Relaxed surfaces of MoAl2 (P6222)

Miller indices refer to the conventional cell with roughly a = 4.7 Å, c = 6.6 Å. A slab's termination, or an adsorbate's site, needn't be the most stable one. Unless it was free, the lattice is the bulk crystal's, which may come from another functional.

A (10-10) slab (24 Al and 12 Mo atoms), relaxed in RPBE with the first 14 atoms held:
36
Lattice="8.4194 0 0 2.7571 7.9551 0 0 0 23.0363" pbc="T T F"
Al 7.935 2.652 10.077
Al 5.104 6.629 10.077
Al 6.796 0.309 10.798
Al 3.486 1.017 10.798
Al 3.965 4.287 10.798
Al 9.074 4.994 10.798
Mo 0.931 0.663 11.518
Mo 6.52 4.641 11.518
Al 5.349 2.343 12.239
Al 2.102 2.961 12.239
Al 2.518 6.32 12.239
Al 7.691 6.938 12.239
Al 7.935 2.652 12.959
Al 5.104 6.629 12.959
Mo 5.104 6.629 7.576
Al 3.503 1.051 7.982
Al 3.948 4.253 7.982
Al 6.783 0.486 8.186
Al 9.087 4.817 8.186
Al 1.014 0.737 8.757
Al 6.437 4.566 8.757
Mo 2.661 6.332 9.145
Mo 7.547 6.927 9.145
Mo 5.278 2.301 9.449
Mo 2.173 3.003 9.449
Mo 6.733 0.256 13.588
Mo 9.137 5.048 13.588
Mo 3.428 0.885 13.891
Mo 4.023 4.418 13.891
Al 0.834 0.609 14.279
Al 6.617 4.694 14.279
Al 5.512 2.273 14.85
Al 1.939 3.031 14.85
Al 2.48 6.315 15.054
Al 7.728 6.943 15.054
Mo 5.104 6.629 15.46

A (10-10) slab (24 Al and 12 Mo atoms), relaxed in RPBE with the first 23 atoms held:
36
Lattice="8.4194 0 0 2.7571 7.9551 0 0 0 23.0363" pbc="T T F"
Mo 5.104 6.629 6.326
Al 3.503 1.051 6.732
Al 3.948 4.253 6.732
Al 6.783 0.486 6.936
Al 9.087 4.817 6.936
Al 1.014 0.737 7.507
Al 6.437 4.566 7.507
Mo 2.661 6.332 7.895
Mo 7.547 6.927 7.895
Mo 5.278 2.301 8.199
Mo 2.173 3.003 8.199
Al 7.935 2.652 8.827
Al 5.104 6.629 8.827
Al 6.796 0.309 9.548
Al 3.486 1.017 9.548
Al 3.965 4.287 9.548
Al 9.074 4.994 9.548
Mo 0.931 0.663 10.268
Mo 6.52 4.641 10.268
Al 5.349 2.343 10.989
Al 2.102 2.961 10.989
Al 2.518 6.32 10.989
Al 7.691 6.938 10.989
Al 5.104 6.629 11.436
Al 7.935 2.652 11.768
Mo 6.7 0.308 12.336
Mo 9.171 4.995 12.336
Mo 3.419 0.771 12.626
Mo 4.032 4.532 12.626
Al 0.817 0.613 12.993
Al 6.634 4.691 12.993
Al 5.421 2.317 13.605
Al 2.03 2.986 13.605
Al 2.41 6.37 13.807
Al 7.798 6.888 13.807
Mo 5.104 6.629 14.038

A (10-10) slab with H added as an adsorbate (24 Al, 1 H and 12 Mo atoms), relaxed in RPBE with the first 23 atoms held:
37
Lattice="8.4194 0 0 2.7571 7.9551 0 0 0 23.0363" pbc="T T F"
Mo 5.104 6.629 6.326
Al 3.503 1.051 6.732
Al 3.948 4.253 6.732
Al 6.783 0.486 6.936
Al 9.087 4.817 6.936
Al 1.014 0.737 7.507
Al 6.437 4.566 7.507
Mo 2.661 6.332 7.895
Mo 7.547 6.927 7.895
Mo 5.278 2.301 8.199
Mo 2.173 3.003 8.199
Al 7.935 2.652 8.827
Al 5.104 6.629 8.827
Al 6.796 0.309 9.548
Al 3.486 1.017 9.548
Al 3.965 4.287 9.548
Al 9.074 4.994 9.548
Mo 0.931 0.663 10.268
Mo 6.52 4.641 10.268
Al 5.349 2.343 10.989
Al 2.102 2.961 10.989
Al 2.518 6.32 10.989
Al 7.691 6.938 10.989
Al 5.078 6.597 11.502
Al 7.906 2.716 11.76
Mo 6.75 0.266 12.308
Mo 9.146 5.063 12.369
Mo 4.024 4.329 12.509
Mo 3.404 0.834 12.609
Al 0.78 0.736 13.017
Al 6.565 4.845 13.011
Al 5.552 2.296 13.565
Al 1.999 3.071 13.617
Al 2.665 6.319 13.672
Al 7.893 6.981 13.88
Mo 5.338 7.045 14.163
H 6.775 7.182 15.311

A (10-10) slab with H added as an adsorbate (24 Al, 1 H and 12 Mo atoms), relaxed in RPBE with the first 23 atoms held:
37
Lattice="8.4194 0 0 2.7571 7.9551 0 0 0 23.0363" pbc="T T F"
Mo 5.104 6.629 6.326
Al 3.503 1.051 6.732
Al 3.948 4.253 6.732
Al 6.783 0.486 6.936
Al 9.087 4.817 6.936
Al 1.014 0.737 7.507
Al 6.437 4.566 7.507
Mo 2.661 6.332 7.895
Mo 7.547 6.927 7.895
Mo 5.278 2.301 8.199
Mo 2.173 3.003 8.199
Al 7.935 2.652 8.827
Al 5.104 6.629 8.827
Al 6.796 0.309 9.548
Al 3.486 1.017 9.548
Al 3.965 4.287 9.548
Al 9.074 4.994 9.548
Mo 0.931 0.663 10.268
Mo 6.52 4.641 10.268
Al 5.349 2.343 10.989
Al 2.102 2.961 10.989
Al 2.518 6.32 10.989
Al 7.691 6.938 10.989
Al 5.137 6.65 11.519
Al 7.959 2.602 11.76
Mo 6.751 0.23 12.343
Mo 9.091 5.066 12.317
Mo 3.423 0.999 12.514
Mo 4.05 4.438 12.663
Al 0.902 0.452 13.022
Al 6.653 4.598 13.006
Al 5.495 2.19 13.6
Al 1.847 3.025 13.557
Al 7.532 6.993 13.687
Al 2.328 6.283 13.871
Mo 4.921 6.254 14.147
H 3.743 4.819 14.538

A (10-10) slab with H added as an adsorbate (24 Al, 1 H and 12 Mo atoms), relaxed in RPBE with the first 23 atoms held:
37
Lattice="8.4194 0 0 2.7571 7.9551 0 0 0 23.0363" pbc="T T F"
Mo 5.104 6.629 6.326
Al 3.503 1.051 6.732
Al 3.948 4.253 6.732
Al 6.783 0.486 6.936
Al 9.087 4.817 6.936
Al 1.014 0.737 7.507
Al 6.437 4.566 7.507
Mo 2.661 6.332 7.895
Mo 7.547 6.927 7.895
Mo 5.278 2.301 8.199
Mo 2.173 3.003 8.199
Al 7.935 2.652 8.827
Al 5.104 6.629 8.827
Al 6.796 0.309 9.548
Al 3.486 1.017 9.548
Al 3.965 4.287 9.548
Al 9.074 4.994 9.548
Mo 0.931 0.663 10.268
Mo 6.52 4.641 10.268
Al 5.349 2.343 10.989
Al 2.102 2.961 10.989
Al 2.518 6.32 10.989
Al 7.691 6.938 10.989
Al 5.094 6.607 11.428
Al 7.96 2.643 11.638
Mo 9.167 4.972 12.34
Mo 6.656 0.361 12.426
Mo 3.377 0.717 12.628
Mo 4.006 4.561 12.659
Al 0.79 0.593 12.985
Al 6.615 4.643 12.974
Al 2.014 2.949 13.609
H 6.881 1.669 13.687
Al 5.163 2.325 13.66
Al 2.357 6.381 13.826
Al 7.768 6.833 13.806
Mo 5.067 6.588 14.036

A (10-10) slab (24 Al and 12 Mo atoms), relaxed in RPBE with the first 23 atoms held:
36
Lattice="8.4194 0 0 2.7571 7.9551 0 0 0 23.0363" pbc="T T F"
Mo 5.104 6.629 6.326
Al 3.503 1.051 6.732
Al 3.948 4.253 6.732
Al 6.783 0.486 6.936
Al 9.087 4.817 6.936
Al 1.014 0.737 7.507
Al 6.437 4.566 7.507
Mo 2.661 6.332 7.895
Mo 7.547 6.927 7.895
Mo 5.278 2.301 8.199
Mo 2.173 3.003 8.199
Al 7.935 2.652 8.827
Al 5.104 6.629 8.827
Al 6.796 0.309 9.548
Al 3.486 1.017 9.548
Al 3.965 4.287 9.548
Al 9.074 4.994 9.548
Mo 0.931 0.663 10.268
Mo 6.52 4.641 10.268
Al 5.349 2.343 10.989
Al 2.102 2.961 10.989
Al 2.518 6.32 10.989
Al 7.691 6.938 10.989
Al 5.076 6.614 11.505
Al 7.91 2.718 11.776
Mo 6.772 0.257 12.308
Mo 9.149 5.062 12.361
Mo 4.036 4.324 12.508
Mo 3.442 0.84 12.608
Al 0.819 0.721 12.975
Al 6.562 4.873 13.025
Al 5.58 2.305 13.561
Al 2.02 3.072 13.617
Al 2.689 6.303 13.683
Al 7.894 6.989 13.9
Mo 5.315 7.074 14.141

A (11-21) slab (24 Al and 12 Mo atoms), relaxed in RPBE with the first 18 atoms held:
36
Lattice="8.4194 0 0 4.1727 7.3126 0 0 0 22.2979" pbc="T T F"
Al 2.518 2.295 9.642
Al 9.553 4.715 9.59
Mo 8.122 7.161 9.616
Mo 0.671 0.39 9.999
Al 7.691 2.8 9.999
Al 6.243 5.292 9.999
Al 5.104 2.131 10.408
Mo 3.688 4.587 10.382
Al 10.692 7.043 10.356
Al 2.549 0.647 11.89
Mo 9.537 3.094 11.916
Al 8.106 5.541 11.941
Al 7.659 1.225 12.299
Mo 6.259 3.635 12.299
Al 4.859 6.045 12.299
Mo 5.104 0.519 12.682
Al 3.688 2.975 12.656
Al 10.692 5.376 12.708
Mo 10.64 3.915 7.344
Al 9.452 6.429 7.374
Al 3.856 1.561 7.465
Al 9.255 1.651 7.589
Mo 8.004 4.102 7.642
Al 6.459 6.403 7.603
Al 5.147 3.827 7.974
Mo 6.597 1.463 8.077
Al 3.62 6.209 8.085
Al 8.163 3.958 14.212
Mo 6.562 6.332 14.221
Al 1.055 1.451 14.324
Al 6.587 1.588 14.695
Al 5.081 4.117 14.709
Mo 11.992 6.418 14.656
Al 3.663 1.449 14.833
Al 9.253 6.314 14.924
Mo 2.429 4.036 14.954

A (11-21) slab with H added as an adsorbate (24 Al, 1 H and 12 Mo atoms), relaxed in RPBE with the first 18 atoms held:
37
Lattice="8.4194 0 0 4.1727 7.3126 0 0 0 22.2979" pbc="T T F"
Mo 10.64 3.915 6.094
Al 9.452 6.429 6.124
Al 3.856 1.561 6.215
Al 9.255 1.651 6.339
Mo 8.004 4.102 6.392
Al 6.459 6.403 6.353
Al 5.147 3.827 6.724
Mo 6.597 1.463 6.827
Al 3.62 6.209 6.835
Al 9.553 4.715 8.34
Al 2.518 2.295 8.392
Mo 8.122 7.161 8.366
Mo 0.671 0.39 8.749
Al 7.691 2.8 8.749
Al 6.243 5.292 8.749
Mo 3.688 4.587 9.132
Al 10.692 7.043 9.106
Al 5.104 2.131 9.158
Al 2.436 0.65 10.735
Al 8.015 5.566 10.8
Al 4.889 5.904 11.039
Al 7.777 1.02 11.075
Mo 9.466 3.186 11.065
Mo 6.351 3.446 11.113
Al 3.714 3.045 11.249
Al 10.699 5.55 11.248
Mo 5.072 0.606 11.35
Mo 6.38 6.377 13.077
Mo 10.546 3.863 13.303
Al 7.83 4.04 13.268
Mo 11.995 6.562 13.346
Al 3.473 1.447 13.416
Al 9.233 1.515 13.406
Al 6.454 1.612 13.404
Al 4.898 4.116 13.401
Al 9.195 6.317 13.518
H 5.077 6.1 14.405

A (11-21) slab with H added as an adsorbate (24 Al, 1 H and 12 Mo atoms), relaxed in RPBE with the first 18 atoms held:
37
Lattice="8.4194 0 0 4.1727 7.3126 0 0 0 22.2979" pbc="T T F"
Mo 10.64 3.915 6.094
Al 9.452 6.429 6.124
Al 3.856 1.561 6.215
Al 9.255 1.651 6.339
Mo 8.004 4.102 6.392
Al 6.459 6.403 6.353
Al 5.147 3.827 6.724
Mo 6.597 1.463 6.827
Al 3.62 6.209 6.835
Al 9.553 4.715 8.34
Al 2.518 2.295 8.392
Mo 8.122 7.161 8.366
Mo 0.671 0.39 8.749
Al 7.691 2.8 8.749
Al 6.243 5.292 8.749
Mo 3.688 4.587 9.132
Al 10.692 7.043 9.106
Al 5.104 2.131 9.158
Al 2.449 0.649 10.738
Al 8.012 5.588 10.795
Al 7.812 0.997 11.087
Mo 9.46 3.175 11.097
Mo 6.37 3.417 11.118
Al 4.891 5.882 11.051
Al 3.719 3.071 11.27
Al 10.684 5.551 11.255
Mo 5.108 0.641 11.354
Mo 6.411 6.376 13.05
Al 7.839 4.104 13.224
Mo 11.955 6.521 13.331
Al 0.869 1.435 13.435
Al 3.503 1.453 13.416
Al 6.5 1.604 13.43
Mo 10.54 3.882 13.372
Al 4.925 4.165 13.462
Al 9.206 6.367 13.552
H 9.377 3.021 14.505

A (11-21) slab (24 Al and 12 Mo atoms), relaxed in RPBE with the first 18 atoms held:
36
Lattice="8.4194 0 0 4.1727 7.3126 0 0 0 22.2979" pbc="T T F"
Mo 10.64 3.915 6.094
Al 9.452 6.429 6.124
Al 3.856 1.561 6.215
Al 9.255 1.651 6.339
Mo 8.004 4.102 6.392
Al 6.459 6.403 6.353
Al 5.147 3.827 6.724
Mo 6.597 1.463 6.827
Al 3.62 6.209 6.835
Al 9.553 4.715 8.34
Al 2.518 2.295 8.392
Mo 8.122 7.161 8.366
Mo 0.671 0.39 8.749
Al 7.691 2.8 8.749
Al 6.243 5.292 8.749
Mo 3.688 4.587 9.132
Al 10.692 7.043 9.106
Al 5.104 2.131 9.158
Al 2.436 0.65 10.745
Al 8.003 5.575 10.814
Al 4.886 5.901 11.033
Al 7.797 1.02 11.069
Mo 9.472 3.185 11.088
Mo 6.354 3.433 11.121
Al 10.693 5.55 11.247
Mo 5.087 0.621 11.349
Al 3.72 3.062 11.267
Mo 6.376 6.363 13.061
Mo 10.551 3.885 13.331
Al 7.835 4.03 13.274
Mo 11.975 6.523 13.319
Al 3.464 1.441 13.406
Al 9.238 1.475 13.438
Al 6.482 1.591 13.412
Al 4.923 4.154 13.448
Al 9.196 6.332 13.518

A (0001) slab (12 Al and 6 Mo atoms), relaxed in RPBE with the first 6 atoms held:
18
Lattice="4.8823 0 0 -2.4411 4.2282 0 0 0 26.0121" pbc="T T F"
Al 3.634 0.721 11.863
Mo 1.221 2.114 11.863
Al -1.193 3.508 11.863
Al 1.248 0.721 14.149
Mo -1.221 2.114 14.149
Al 1.193 3.508 14.149
Al 1.18 0.728 7.254
Al 1.261 3.5 7.254
Mo -1.221 2.114 7.423
Mo 2.441 0 9.534
Al 0.013 1.421 9.613
Al 2.428 2.807 9.613
Al -0.013 1.421 16.399
Al 2.455 2.807 16.399
Mo 2.441 0 16.478
Mo 1.221 2.114 18.589
Al 3.702 0.728 18.758
Al -1.261 3.5 18.758

A (0001) slab with H added as an adsorbate (36 Al, 1 H and 18 Mo atoms), relaxed in RPBE with the first 36 atoms held:
55
Lattice="0 8.4563 0 -7.3234 4.2282 0 0 0 26.0121" pbc="T T F"
Al -3.621 3.5 6.004
Al -6.143 4.956 6.004
Al -1.261 4.956 6.004
Al -6.062 7.729 6.004
Al -1.18 7.729 6.004
Al -3.702 9.184 6.004
Mo -1.221 2.114 6.173
Mo -3.662 6.342 6.173
Mo -6.103 10.57 6.173
Mo -4.882 4.228 8.284
Mo 0 4.228 8.284
Mo -2.441 8.456 8.284
Al -2.455 2.807 8.363
Al -7.31 5.649 8.363
Al -2.428 5.649 8.363
Al -4.896 7.035 8.363
Al -0.013 7.035 8.363
Al -4.869 9.877 8.363
Al -1.248 0.721 10.613
Mo -3.662 2.114 10.613
Al -6.075 3.508 10.613
Al -1.193 3.508 10.613
Al -3.689 4.949 10.613
Mo -6.103 6.342 10.613
Mo -1.221 6.342 10.613
Al -3.634 7.736 10.613
Al -6.13 9.177 10.613
Mo -1.221 2.114 12.899
Al -3.689 3.508 12.899
Al -6.075 4.949 12.899
Al -1.193 4.949 12.899
Mo -3.662 6.342 12.899
Al -6.13 7.736 12.899
Al -1.248 7.736 12.899
Al -3.634 9.177 12.899
Mo -6.103 10.57 12.899
Al -0.145 1.196 15.148
Al -2.486 2.608 15.138
Al -2.592 5.407 15.131
Al -0.051 6.844 15.136
Al -5.029 9.641 15.129
Al -4.933 6.832 15.16
Mo -4.983 4.019 15.308
Mo -0.087 4.023 15.348
Mo -2.538 8.242 15.307
Mo -4.149 2.609 17.199
Mo -1.694 6.808 17.186
Mo -6.624 6.854 17.31
Al -1.643 1.173 17.521
Al -6.627 3.972 17.507
Al -1.748 3.958 17.494
Al -4.078 5.435 17.547
Al -4.184 8.194 17.496
Al -6.496 9.671 17.517
H -0.004 3.693 18.593

A (0001) slab with H added as an adsorbate (36 Al, 1 H and 18 Mo atoms), relaxed in RPBE with the first 36 atoms held:
55
Lattice="0 8.4563 0 -7.3234 4.2282 0 0 0 26.0121" pbc="T T F"
Al -3.621 3.5 6.004
Al -6.143 4.956 6.004
Al -1.261 4.956 6.004
Al -6.062 7.729 6.004
Al -1.18 7.729 6.004
Al -3.702 9.184 6.004
Mo -1.221 2.114 6.173
Mo -3.662 6.342 6.173
Mo -6.103 10.57 6.173
Mo -4.882 4.228 8.284
Mo 0 4.228 8.284
Mo -2.441 8.456 8.284
Al -2.455 2.807 8.363
Al -7.31 5.649 8.363
Al -2.428 5.649 8.363
Al -4.896 7.035 8.363
Al -0.013 7.035 8.363
Al -4.869 9.877 8.363
Al -1.248 0.721 10.613
Mo -3.662 2.114 10.613
Al -6.075 3.508 10.613
Al -1.193 3.508 10.613
Al -3.689 4.949 10.613
Mo -6.103 6.342 10.613
Mo -1.221 6.342 10.613
Al -3.634 7.736 10.613
Al -6.13 9.177 10.613
Mo -1.221 2.114 12.899
Al -3.689 3.508 12.899
Al -6.075 4.949 12.899
Al -1.193 4.949 12.899
Mo -3.662 6.342 12.899
Al -6.13 7.736 12.899
Al -1.248 7.736 12.899
Al -3.634 9.177 12.899
Mo -6.103 10.57 12.899
Al -0.066 1.375 15.113
Al -2.446 2.854 15.142
Al -2.436 5.602 15.142
Al -4.817 7.082 15.113
Al -4.921 9.956 15.148
Al -7.285 11.185 15.148
Mo -4.912 4.328 15.262
Mo -7.293 8.357 15.262
Mo -2.441 8.456 15.583
Mo -6.103 6.342 17.266
Mo -1.403 6.699 17.293
Mo -3.479 10.213 17.293
Al -1.289 3.539 17.509
Al -3.594 4.917 17.509
Al -6.103 9.227 17.505
Al -6.103 11.914 17.505
Al -0.977 0.851 17.876
Al -3.905 7.605 17.876
H -6.103 6.342 19.027

A (0001) slab (36 Al and 18 Mo atoms), relaxed in RPBE with the first 36 atoms held:
54
Lattice="0 8.4563 0 -7.3234 4.2282 0 0 0 26.0121" pbc="T T F"
Al -3.621 3.5 6.004
Al -6.143 4.956 6.004
Al -1.261 4.956 6.004
Al -6.062 7.729 6.004
Al -1.18 7.729 6.004
Al -3.702 9.184 6.004
Mo -1.221 2.114 6.173
Mo -3.662 6.342 6.173
Mo -6.103 10.57 6.173
Mo -4.882 4.228 8.284
Mo 0 4.228 8.284
Mo -2.441 8.456 8.284
Al -2.455 2.807 8.363
Al -7.31 5.649 8.363
Al -2.428 5.649 8.363
Al -4.896 7.035 8.363
Al -0.013 7.035 8.363
Al -4.869 9.877 8.363
Al -1.248 0.721 10.613
Mo -3.662 2.114 10.613
Al -6.075 3.508 10.613
Al -1.193 3.508 10.613
Al -3.689 4.949 10.613
Mo -6.103 6.342 10.613
Mo -1.221 6.342 10.613
Al -3.634 7.736 10.613
Al -6.13 9.177 10.613
Mo -1.221 2.114 12.899
Al -3.689 3.508 12.899
Al -6.075 4.949 12.899
Al -1.193 4.949 12.899
Mo -3.662 6.342 12.899
Al -6.13 7.736 12.899
Al -1.248 7.736 12.899
Al -3.634 9.177 12.899
Mo -6.103 10.57 12.899
Al -0.147 1.195 15.138
Al -2.486 2.614 15.146
Al -2.589 5.421 15.138
Al -4.926 6.842 15.146
Al -0.045 6.843 15.146
Al -5.03 9.649 15.138
Mo -4.978 4.026 15.324
Mo -0.096 4.026 15.324
Mo -2.536 8.254 15.324
Mo -4.16 2.621 17.208
Mo -6.601 6.849 17.207
Mo -1.719 6.849 17.208
Al -1.626 1.21 17.532
Al -6.639 3.974 17.496
Al -1.757 3.974 17.496
Al -4.068 5.438 17.532
Al -4.198 8.202 17.496
Al -6.509 9.666 17.53
